Relaxed point defects in ZnRu4O10 (P42/mnm)

Each is one defect in a periodic cell, named by the atoms that it adds and removes. Nearby atoms may have rearranged, and its site needn't be the most stable one. Unless it was free, the lattice is the bulk crystal's, which may come from another functional.

One O vacancy (O79Ru32Zn8, net moment 0.5 μB), relaxed in r2SCAN:
119
Lattice="9.0607 0 0 0 9.0607 0 0 0 15.4249" pbc="T T T"
O 5.931 1.402 0.003
O 7.65 3.113 0.006
Zn 4.529 4.529 0.005
Zn 9.056 4.521 0.002
O 1.402 5.931 0.003
O 5.941 5.941 0.006
O 3.113 7.65 0.006
O 7.653 7.653 0.005
Zn 4.521 9.056 0.002
Zn 9.055 9.055 -0.001
Ru 2.248 2.248 1.513
Ru 6.786 2.254 1.54
Ru 2.254 6.786 1.54
Ru 6.799 6.799 1.537
O 3.599 0.909 1.661
O 8.126 0.915 1.665
O 0.909 3.599 1.661
O 5.463 3.603 1.667
O 3.603 5.463 1.667
O 8.135 5.451 1.674
O 0.915 8.126 1.665
O 5.451 8.135 1.674
Ru 0 0 3.064
O 1.366 1.366 3.085
O 5.904 1.365 3.135
O 7.674 3.136 3.132
O 3.161 3.161 3.053
Ru 4.543 4.543 3.069
Ru 9.047 4.517 3.07
O 1.365 5.904 3.135
O 5.898 5.898 3.103
O 3.136 7.674 3.132
O 7.689 7.689 3.135
Ru 4.517 9.047 3.07
Ru 2.333 2.333 4.543
O 3.612 0.889 4.602
O 0.889 3.612 4.602
O 5.387 3.625 4.608
O 3.625 5.387 4.608
O 8.161 5.403 4.595
Ru 6.764 6.764 4.619
O 5.403 8.161 4.595
O 8.221 0.902 4.656
Ru 6.789 2.262 4.66
Ru 2.262 6.789 4.66
O 0.902 8.221 4.656
O 5.872 1.334 6.06
O 3.137 3.137 6.054
O 7.703 3.187 6.063
O 1.334 5.872 6.06
O 5.859 5.859 6.065
O 7.634 7.634 6.11
O 3.187 7.703 6.063
Ru 4.524 4.524 6.193
Ru 9.059 4.521 6.184
Ru 8.916 8.916 6.191
Ru 4.521 9.059 6.184
O 3.63 0.852 7.708
O 8.238 0.879 7.688
Zn 6.788 2.267 7.721
O 0.852 3.63 7.708
O 5.364 3.661 7.727
O 3.661 5.364 7.727
O 8.208 5.369 7.721
Zn 6.73 6.73 7.745
Zn 2.267 6.788 7.721
O 0.879 8.238 7.688
O 5.369 8.208 7.721
Zn 2.388 2.388 7.785
Ru 0.015 0.015 9.249
Ru 4.517 0.001 9.254
Ru 0.001 4.517 9.254
Ru 4.54 4.54 9.275
O 5.867 1.343 9.373
O 1.357 1.357 9.372
O 3.195 3.195 9.404
O 7.713 3.177 9.378
O 1.343 5.867 9.373
O 5.881 5.881 9.377
O 3.177 7.713 9.378
O 7.726 7.726 9.364
O 3.639 0.884 10.843
O 8.178 0.882 10.829
Ru 2.262 2.262 10.8
Ru 6.792 2.259 10.782
O 0.884 3.639 10.843
O 5.424 3.647 10.842
O 3.647 5.424 10.842
O 8.178 5.416 10.829
Ru 2.259 6.792 10.782
Ru 6.808 6.808 10.778
O 0.882 8.178 10.829
O 5.416 8.178 10.829
O 1.371 1.371 12.309
O 5.907 1.375 12.308
O 7.68 3.144 12.309
O 3.156 3.156 12.314
O 1.375 5.907 12.308
O 5.916 5.916 12.304
O 3.144 7.68 12.309
O 7.681 7.681 12.307
Ru 4.537 4.537 12.37
Ru 9.055 4.529 12.363
Ru 4.529 9.055 12.363
Ru 9.056 9.056 12.364
O 3.605 0.917 13.762
O 8.134 0.916 13.766
O 0.917 3.605 13.762
O 5.455 3.611 13.77
O 3.611 5.455 13.77
O 8.135 5.451 13.763
O 0.916 8.134 13.766
O 5.451 8.135 13.763
Ru 2.263 2.263 13.879
Ru 6.793 2.26 13.894
Ru 2.26 6.793 13.894
Ru 6.795 6.795 13.894
O 1.402 1.402 15.413
O 3.115 3.115 15.417
